Relaxed crystal structures

TlSn2I5 (I4/mcm), relaxed in r2SCAN+rVV10:
{"group": "I4/mcm", "cell": {"a": 8.788, "c": 15.268}, "sites": [["Tl", "4a", 0, 0, 0.25], ["Sn", "8h", 0.1735, 0.6735, 0], ["I", "4c", 0, 0, 0], ["I", "16l", 0.1587, 0.6587, 0.3589]]}

Tl5Se2I (I4/mcm), relaxed in r2SCAN+rVV10:
{"group": "I4/mcm", "cell": {"a": 8.671, "c": 13.522}, "sites": [["I", "4a", 0, 0, 0.25], ["Se", "8h", 0.3385, 0.8385, 0], ["Tl", "4c", 0, 0, 0], ["Tl", "16l", 0.1436, 0.6436, 0.1399]]}

Tl4SrSe3 (I4/mcm), relaxed in r2SCAN+rVV10:
{"group": "I4/mcm", "cell": {"a": 8.504, "c": 12.681}, "sites": [["Se", "4a", 0, 0, 0.25], ["Se", "8h", 0.3336, 0.8336, 0], ["Sr", "4c", 0, 0, 0], ["Tl", "16l", 0.148, 0.648, 0.1583]]}

Ba5Si3 (I4/mcm), relaxed in r2SCAN+rVV10:
{"group": "I4/mcm", "cell": {"a": 8.471, "c": 16.387}, "sites": [["Si", "4a", 0, 0, 0.25], ["Si", "8h", 0.3986, 0.8986, 0], ["Ba", "4c", 0, 0, 0], ["Ba", "16l", 0.1838, 0.6838, 0.1422]]}

K5Sb2Br (I4/mcm), relaxed in r2SCAN+rVV10:
{"group": "I4/mcm", "cell": {"a": 9.333, "c": 13.515}, "sites": [["Br", "4a", 0, 0, 0.25], ["Sb", "8h", 0.3875, 0.8875, 0], ["K", "4c", 0, 0, 0], ["K", "16l", 0.1748, 0.6748, 0.1523]]}

Na4BaAs2Se (I4/mcm), relaxed in r2SCAN+rVV10:
{"group": "I4/mcm", "cell": {"a": 8.054, "c": 13.367}, "sites": [["Se", "4a", 0, 0, 0.25], ["As", "8h", 0.3885, 0.8885, 0], ["Ba", "4c", 0, 0, 0], ["Na", "16l", 0.173, 0.673, 0.1463]]}

Rb4BaAs2Se (I4/mcm), relaxed in r2SCAN+rVV10:
{"group": "I4/mcm", "cell": {"a": 8.553, "c": 15.483}, "sites": [["Se", "4a", 0, 0, 0.25], ["As", "8h", 0.393, 0.893, 0], ["Ba", "4c", 0, 0, 0], ["Rb", "16l", 0.1758, 0.6758, 0.1522]]}

K4BaP2Se (I4/mcm), relaxed in r2SCAN:
{"group": "I4/mcm", "cell": {"a": 8.195, "c": 15.108}, "sites": [["Se", "4a", 0, 0, 0.25], ["P", "8h", 0.3996, 0.8996, 0], ["Ba", "4c", 0, 0, 0], ["K", "16l", 0.1777, 0.6777, 0.1464]]}

K4BaP2S (I4/mcm), relaxed in r2SCAN:
{"group": "I4/mcm", "cell": {"a": 8.206, "c": 14.334}, "sites": [["S", "4a", 0, 0, 0.25], ["P", "8h", 0.3997, 0.8997, 0], ["Ba", "4c", 0, 0, 0], ["K", "16l", 0.1785, 0.6785, 0.151]]}

K5Sb2I (I4/mcm), relaxed in r2SCAN:
{"group": "I4/mcm", "cell": {"a": 9.317, "c": 15.484}, "sites": [["I", "4a", 0, 0, 0.25], ["Sb", "8h", 0.3878, 0.8878, 0], ["K", "4c", 0, 0, 0], ["K", "16l", 0.1778, 0.6778, 0.137]]}

K4BaP2Se (I4/mcm), relaxed in r2SCAN+rVV10:
{"group": "I4/mcm", "cell": {"a": 8.192, "c": 14.722}, "sites": [["Se", "4a", 0, 0, 0.25], ["P", "8h", 0.3995, 0.8995, 0], ["Ba", "4c", 0, 0, 0], ["K", "16l", 0.1776, 0.6776, 0.1479]]}
